Relaxed structures: Cmce KO(010) on Pm-3m BaSnO3(100)

2 cells of KO(010) on 5 of BaSnO3(100), with [10-1] along [012]; the film is strained by +1.5% and −2.2% in the plane and +0.1% along its normal. The learned potential PET-MAD placed the film on the substrate, for up to three pairs of terminations. DFT then relaxed up to 6 Å on each side of the interface, with the rest of the substrate held and the rest of the film rigid, and the same atoms of each slab alone.

The interface (25 Ba, 48 K, 123 O and 25 Sn atoms), relaxed in r2SCAN+rVV10:
221
Lattice="4.1233 8.2465 0 -8.2465 4.1233 0 0 0 53.76" pbc="T T F"
O -2.065 2.06 7.131
O -6.188 6.183 7.131
O -2.065 6.183 7.131
O 2.059 6.183 7.131
O -2.065 10.307 7.131
Ba -8.245 4.122 7.256
Ba -4.122 4.122 7.256
Ba 0.001 4.122 7.256
Ba -4.122 8.245 7.256
Ba 0.001 8.245 7.256
Sn -2.063 2.059 9.171
O 0 2.06 9.192
O -6.184 4.122 9.192
O -2.061 4.122 9.192
Sn -6.186 6.183 9.171
O -4.123 6.183 9.192
Sn -2.063 6.183 9.171
O 0 6.183 9.192
Sn 2.061 6.183 9.171
O -6.184 8.245 9.192
O -2.061 8.245 9.192
O 2.062 8.245 9.192
O -4.123 10.307 9.192
Sn -2.063 10.306 9.171
O 0 10.307 9.192
O -2.063 2.062 11.241
O -6.186 6.185 11.241
O -2.063 6.185 11.241
O 2.061 6.185 11.241
O -2.063 10.309 11.241
Ba -4.126 4.12 11.27
Ba -0.003 4.12 11.27
Ba -4.126 8.244 11.27
Ba -0.002 8.244 11.27
Ba 4.121 8.244 11.27
O -4.123 2.062 13.305
Sn -2.062 2.062 13.305
O 0 2.062 13.305
O -6.185 4.123 13.305
O -2.062 4.123 13.305
O 2.062 4.123 13.305
Sn -6.185 6.185 13.305
O -4.123 6.185 13.305
Sn -2.062 6.185 13.305
O 0 6.185 13.305
Sn 2.062 6.185 13.305
O -2.062 8.247 13.305
O 2.062 8.246 13.305
O -4.123 10.308 13.305
Sn -2.062 10.308 13.305
Ba 0 0 15.366
O -2.062 2.062 15.366
Ba -4.123 4.123 15.366
Ba 0 4.123 15.366
O -6.185 6.185 15.366
O -2.062 6.185 15.366
O 2.062 6.185 15.366
Ba -4.123 8.246 15.366
Ba 0 8.246 15.366
O -2.062 10.308 15.366
O -4.123 2.062 17.428
Sn -2.062 2.062 17.428
O 0 2.062 17.428
O -6.185 4.123 17.428
O -2.062 4.123 17.428
O 2.062 4.123 17.428
Sn -6.185 6.185 17.428
O -4.123 6.185 17.428
Sn -2.062 6.185 17.428
O 0 6.185 17.428
Sn 2.062 6.185 17.428
O -2.062 8.247 17.428
O 2.062 8.246 17.428
O -4.123 10.308 17.428
Sn -2.062 10.308 17.428
Ba 0 0 19.489
O -2.062 2.062 19.489
Ba -4.123 4.123 19.489
Ba 0 4.123 19.489
O -6.185 6.185 19.489
O -2.062 6.185 19.489
O 2.062 6.185 19.489
Ba -4.123 8.246 19.489
Ba 0 8.246 19.489
O -2.062 10.308 19.489
O 0.004 6.178 21.524
Sn 2.063 6.187 21.514
O -6.176 8.246 21.543
O 2.06 8.249 21.522
O -4.123 10.31 21.522
Sn -2.067 2.054 21.554
O 0.002 2.063 21.557
O -6.184 4.131 21.555
O -2.064 4.114 21.556
Sn -6.178 6.191 21.554
O -4.111 6.191 21.569
Sn -2.048 6.176 21.558
O -2.059 8.245 21.567
Sn -2.071 10.315 21.557
O -0.012 10.304 21.568
O 2.07 6.213 23.536
O -2.058 2.024 23.621
Ba -4.12 4.122 23.643
Ba -0.023 4.085 23.612
Ba -8.221 4.163 23.613
O -6.186 6.201 23.625
O -1.989 6.166 23.634
Ba -4.082 8.213 23.595
Ba -0.034 8.279 23.611
O -2.139 10.323 23.634
Sn 2.074 6.195 25.502
O -4.144 2.079 25.582
O -0.01 2.078 25.63
O -4.093 6.156 25.591
O -2.025 8.242 25.62
O -6.148 8.291 25.633
Sn -2.089 2.053 25.699
O -6.207 4.139 25.671
O -2.045 4.097 25.663
Sn -2.024 6.144 25.716
Sn -6.173 6.201 25.694
O 0.062 6.153 25.749
O 2.037 8.213 25.71
Sn -2.074 10.329 25.713
O -4.173 10.331 25.773
K -4.026 8.098 27.274
K -0.023 0.19 27.487
K 0.18 4.071 27.494
K -4.237 4.186 27.512
K -0.047 8.217 27.47
O -2.318 2.168 27.848
O -6.16 6.16 27.84
O -2.25 6.099 27.88
O -2.086 10.117 27.868
O -1.1 6.118 28.827
O -5.871 7.307 28.763
O -2.333 11.293 28.762
O -2.11 1.095 28.863
K -3.935 9.514 29.743
K -1.56 3.609 29.789
K -0.337 10.22 29.817
K -6.143 5.374 30.472
K -3.063 6.457 30.678
K 0.178 6.968 30.838
K 3.199 8.528 30.948
O -3.721 3.93 31.319
O 2.561 6.021 31.35
O -1.949 8.796 31.328
O 0.009 2.652 31.399
O 0.399 1.828 32.576
O -4.038 4.693 32.577
O 2.146 6.755 32.577
O -1.663 8.013 32.576
K -1.819 3.259 33.063
K 1.274 4.291 33.055
K -3.88 9.444 33.063
K -0.788 10.476 33.055
K -5.944 5.321 34.315
K -2.85 6.35 34.309
K 0.241 7.383 34.315
K 3.335 8.412 34.309
O -3.009 1.599 34.795
O -0.629 4.921 34.794
O -5.071 7.784 34.795
O -2.69 11.106 34.794
O -7.131 3.662 36.036
O -0.946 5.724 36.036
O -4.755 6.982 36.035
O 1.43 9.044 36.035
K -1.819 3.26 36.515
K 1.274 4.29 36.522
K -3.88 9.445 36.515
K -0.788 10.475 36.522
K -5.942 5.319 37.768
K -2.851 6.352 37.775
K 0.243 7.381 37.768
K 3.333 8.414 37.775
O 0.084 2.63 38.254
O -3.721 3.89 38.254
O 2.464 5.952 38.254
O -1.978 8.815 38.254
O 0.399 1.828 39.495
O -4.038 4.693 39.496
O 2.146 6.755 39.496
O -1.663 8.013 39.495
K -1.819 3.259 39.982
K 1.274 4.291 39.974
K -3.88 9.444 39.982
K -0.788 10.476 39.974
K -5.944 5.321 41.235
K -2.85 6.35 41.228
K 0.241 7.383 41.235
K 3.335 8.412 41.228
O -3.009 1.599 41.714
O -0.629 4.921 41.713
O -5.071 7.784 41.714
O -2.69 11.106 41.713
O -7.124 3.678 42.944
O -0.939 5.74 42.944
O -4.779 6.963 42.946
O 1.405 9.025 42.946
K -1.868 3.272 43.334
K -3.929 9.457 43.334
K 1.248 4.268 43.35
K -0.814 10.453 43.35
K -5.93 5.485 44.765
K -2.744 6.246 44.76
K 0.255 7.546 44.765
K 3.441 8.307 44.76
O -0.113 2.679 45.066
O -3.899 3.739 45.07
O 2.286 5.801 45.07
O -2.175 8.864 45.066
O 0.384 2.121 46.377
O -3.841 4.49 46.38
O 2.344 6.552 46.38
O -1.677 8.306 46.377
K -2.2 2.46 46.609
K 0.475 4.73 46.608
K -4.261 8.645 46.609
K -1.587 10.915 46.608

The strained slab of Cmce KO(010) alone (48 K and 48 O atoms), relaxed in r2SCAN+rVV10:
96
Lattice="4.1233 8.2465 0 -8.2465 4.1233 0 0 0 32" pbc="T T F"
K -3.185 5.568 6.521
K -6.668 5.705 6.522
K 3 7.63 6.521
K -0.483 7.767 6.522
O -0.629 5.167 6.761
O -4.862 7.561 6.76
O 1.323 9.623 6.76
O -2.691 11.351 6.761
O -7.298 3.695 8.06
O -1.113 5.757 8.06
O -4.89 6.798 8.059
O 1.295 8.86 8.059
K -1.704 3.141 8.372
K 1.309 4.408 8.369
K -3.766 9.326 8.372
K -0.753 10.593 8.369
K -5.941 5.267 9.782
K -2.866 6.347 9.797
K 0.244 7.329 9.782
K 3.319 8.408 9.797
O 0.129 2.63 10.199
O -3.709 3.855 10.2
O 2.476 5.916 10.2
O -1.932 8.815 10.199
O 0.432 1.811 11.428
O -4.005 4.675 11.429
O 2.18 6.737 11.429
O -1.629 7.996 11.428
K -1.785 3.242 11.915
K 1.307 4.273 11.908
K -3.847 9.427 11.915
K -0.754 10.458 11.908
K -5.91 5.304 13.168
K -2.816 6.333 13.161
K 0.275 7.365 13.168
K 3.369 8.395 13.161
O -2.975 1.581 13.647
O -0.595 4.903 13.646
O -5.037 7.766 13.647
O -2.657 11.088 13.646
O -7.098 3.645 14.889
O -0.912 5.706 14.889
O -4.722 6.965 14.888
O 1.463 9.027 14.888
K -1.785 3.243 15.367
K 1.307 4.273 15.375
K -3.847 9.428 15.367
K -0.754 10.457 15.375
K -5.909 5.302 16.621
K -2.818 6.335 16.628
K 0.276 7.364 16.621
K 3.367 8.396 16.628
O 0.117 2.612 17.107
O -3.688 3.873 17.106
O 2.497 5.934 17.106
O -1.945 8.797 17.107
O 0.432 1.811 18.347
O -4.005 4.675 18.348
O 2.18 6.737 18.348
O -1.629 7.996 18.347
K -1.785 3.242 18.835
K 1.307 4.273 18.827
K -3.847 9.427 18.835
K -0.754 10.458 18.827
K -5.91 5.304 20.087
K -2.816 6.333 20.08
K 0.275 7.365 20.087
K 3.369 8.395 20.08
O -2.975 1.581 20.566
O -0.595 4.903 20.566
O -5.037 7.766 20.566
O -2.657 11.088 20.566
O -7.09 3.661 21.797
O -0.905 5.722 21.797
O -4.746 6.946 21.799
O 1.439 9.008 21.799
K -1.834 3.255 22.186
K 1.281 4.25 22.203
K -3.896 9.44 22.186
K -0.781 10.435 22.203
K -5.896 5.467 23.618
K -2.711 6.228 23.613
K 0.289 7.529 23.618
K 3.474 8.29 23.613
O -0.08 2.662 23.918
O -3.865 3.722 23.923
O 2.319 5.784 23.923
O -2.142 8.847 23.918
O 0.418 2.103 25.23
O -3.807 4.473 25.233
O 2.378 6.534 25.233
O -1.644 8.288 25.23
K -2.166 2.442 25.462
K 0.508 4.713 25.46
K -4.228 8.627 25.462
K -1.554 10.898 25.46

The interface (25 Ba, 48 K, 123 O and 25 Sn atoms), relaxed in r2SCAN+rVV10:
221
Lattice="4.1233 8.2465 0 -8.2465 4.1233 0 0 0 53.76" pbc="T T F"
O -0.001 2.059 6.936
O -6.182 4.122 6.936
O -2.059 4.122 6.936
O -4.124 6.182 6.936
O -0.001 6.182 6.936
O -6.182 8.245 6.936
O -2.059 8.245 6.936
O 2.064 8.245 6.936
O -4.124 10.306 6.936
O -0.001 10.306 6.936
Sn -2.063 2.06 6.954
Sn -6.187 6.184 6.954
Sn -2.063 6.184 6.954
Sn 2.06 6.184 6.954
Sn -2.063 10.307 6.954
Ba -4.125 4.12 8.927
Ba -0.002 4.12 8.927
Ba -4.125 8.243 8.927
Ba -0.002 8.243 8.927
Ba 4.122 8.243 8.927
O -2.062 2.061 8.981
O -6.185 6.184 8.981
O -2.062 6.184 8.981
O 2.062 6.184 8.981
O -2.062 10.307 8.981
O -4.123 2.061 11.037
Sn -2.061 2.06 11.043
O 0.001 2.061 11.037
O -6.183 4.122 11.037
O -2.059 4.122 11.037
Sn -6.184 6.183 11.043
O -4.123 6.184 11.037
Sn -2.061 6.183 11.043
O 0.001 6.184 11.037
Sn 2.062 6.183 11.043
O -6.183 8.245 11.037
O -2.059 8.245 11.037
O 2.064 8.245 11.037
O -4.122 10.308 11.037
Sn -2.061 10.306 11.043
Ba 0 0 13.097
O -2.062 2.062 13.097
Ba -4.123 4.123 13.097
Ba 0 4.123 13.097
O -6.185 6.185 13.097
O -2.062 6.185 13.097
O 2.062 6.185 13.097
Ba -4.123 8.246 13.097
Ba 0 8.246 13.097
O -2.062 10.308 13.097
O -4.123 2.062 15.159
Sn -2.062 2.062 15.159
O 0 2.062 15.159
O -6.185 4.123 15.159
O -2.062 4.123 15.159
O 2.062 4.123 15.159
Sn -6.185 6.185 15.159
O -4.123 6.185 15.159
Sn -2.062 6.185 15.159
O 0 6.185 15.159
Sn 2.062 6.185 15.159
O -2.062 8.247 15.159
O 2.062 8.246 15.159
O -4.123 10.308 15.159
Sn -2.062 10.308 15.159
Ba 0 0 17.221
O -2.062 2.062 17.221
Ba -4.123 4.123 17.221
Ba 0 4.123 17.221
O -6.185 6.185 17.221
O -2.062 6.185 17.221
O 2.062 6.185 17.221
Ba -4.123 8.246 17.221
Ba 0 8.246 17.221
O -2.062 10.308 17.221
O -4.123 2.062 19.282
Sn -2.062 2.062 19.282
O 0 2.062 19.282
O -6.185 4.123 19.282
O -2.062 4.123 19.282
O 2.062 4.123 19.282
Sn -6.185 6.185 19.282
O -4.123 6.185 19.282
Sn -2.062 6.185 19.282
O 0 6.185 19.282
Sn 2.062 6.185 19.282
O -2.062 8.247 19.282
O 2.062 8.246 19.282
O -4.123 10.308 19.282
Sn -2.062 10.308 19.282
O -2.07 2.071 21.332
Ba -8.24 4.121 21.312
Ba -4.125 4.134 21.334
Ba -0.004 4.125 21.323
O -6.168 6.182 21.342
O 2.057 6.178 21.333
Ba -4.115 8.245 21.332
Ba -0.006 8.243 21.326
O -2.055 10.307 21.343
O -2.066 6.194 21.353
O -4.125 2.066 23.384
Sn -2.082 2.059 23.389
O -0.01 2.052 23.358
O -6.19 4.137 23.403
O -2.063 4.13 23.398
O 2.057 4.122 23.373
Sn -6.184 6.203 23.416
O -4.119 6.195 23.443
Sn -2.053 6.197 23.44
O 0.003 6.185 23.411
Sn 2.061 6.159 23.393
O 2.07 8.234 23.357
O -2.059 8.252 23.427
O -4.11 10.315 23.373
Sn -2.043 10.312 23.422
Ba 4.089 8.223 25.232
Ba -0.161 4.008 25.345
O -2.044 2.026 25.423
Ba -4.143 4.19 25.416
O 2.13 6.216 25.418
Ba 0.137 8.232 25.389
Ba -4.045 8.284 25.4
O -6.259 6.22 25.451
O -2.038 6.18 25.496
O -2.062 10.344 25.465
K 1.669 5.518 27.697
K -6.704 6.1 27.89
K -1.483 10.254 27.934
O -4.579 4.606 28.088
K -1.756 6.498 28.058
O 0.49 7.813 28.097
O -3.782 8.645 28.203
O -0.312 3.913 28.359
O -0.439 2.766 29.329
O -5.408 4.332 29.309
O 0.589 6.998 29.366
O -2.891 8.726 29.417
K -2.817 3.724 29.721
K 2.092 8.999 29.738
K -4.244 6.639 29.905
K -4.979 9.989 30.065
K 0.064 4.88 30.882
K -7.171 5.848 31.148
K -1.083 7.97 31.09
K -1.992 10.995 31.12
O -3.656 1.877 31.568
O -2.431 5.707 31.572
O 3.761 7.811 31.575
O -5.718 8.052 31.575
O 1.697 3.688 32.797
O -7.781 3.918 32.798
O -1.596 5.98 32.798
O -0.365 9.873 32.797
K -3.043 3.804 33.277
K -4.075 6.896 33.285
K 2.11 8.957 33.285
K -5.105 9.989 33.277
K 0.05 4.833 34.537
K -7.168 5.864 34.53
K -0.983 7.926 34.53
K -2.011 11.018 34.537
O -1.397 2.66 35.016
O -4.689 4.947 35.016
O 1.496 7.009 35.016
O -3.459 8.845 35.016
O -0.565 2.887 36.258
O -5.519 4.719 36.257
O 0.666 6.78 36.257
O -2.627 9.072 36.258
K -3.044 3.803 36.744
K -4.074 6.896 36.737
K 2.111 8.958 36.737
K -5.105 9.988 36.744
K 0.048 4.833 37.99
K -7.165 5.864 37.997
K -0.981 7.925 37.997
K -2.014 11.018 37.99
O -3.658 1.855 38.476
O -2.428 5.752 38.475
O 3.757 7.814 38.475
O -5.719 8.04 38.476
O 1.697 3.688 39.717
O -7.781 3.918 39.718
O -1.596 5.98 39.718
O -0.365 9.873 39.717
K -3.043 3.804 40.196
K -4.075 6.896 40.204
K 2.11 8.957 40.204
K -5.105 9.989 40.196
K -7.168 5.864 41.45
K -0.983 7.926 41.45
K 0.05 4.833 41.456
K -2.011 11.018 41.456
O -1.397 2.66 41.935
O -4.689 4.947 41.936
O 1.496 7.009 41.936
O -3.459 8.845 41.935
O -0.556 2.903 43.166
O -5.52 4.688 43.168
O 0.665 6.75 43.168
O -2.618 9.088 43.166
K -3.046 3.769 43.572
K -4.034 6.864 43.556
K 2.151 8.926 43.556
K -5.107 9.954 43.572
K 0.173 4.942 44.987
K -7.315 5.885 44.982
K -1.13 7.947 44.982
K -1.889 11.127 44.987
O -2.442 5.519 45.292
O 3.743 7.581 45.292
O -5.562 7.912 45.287
O 0.623 9.974 45.287
O -1.877 6.017 46.602
O -6.307 7.975 46.599
O -0.122 10.037 46.599
O -3.938 12.201 46.602
K -2.212 3.428 46.83
K -4.486 6.111 46.831
K 1.699 8.173 46.831
K -4.273 9.613 46.83
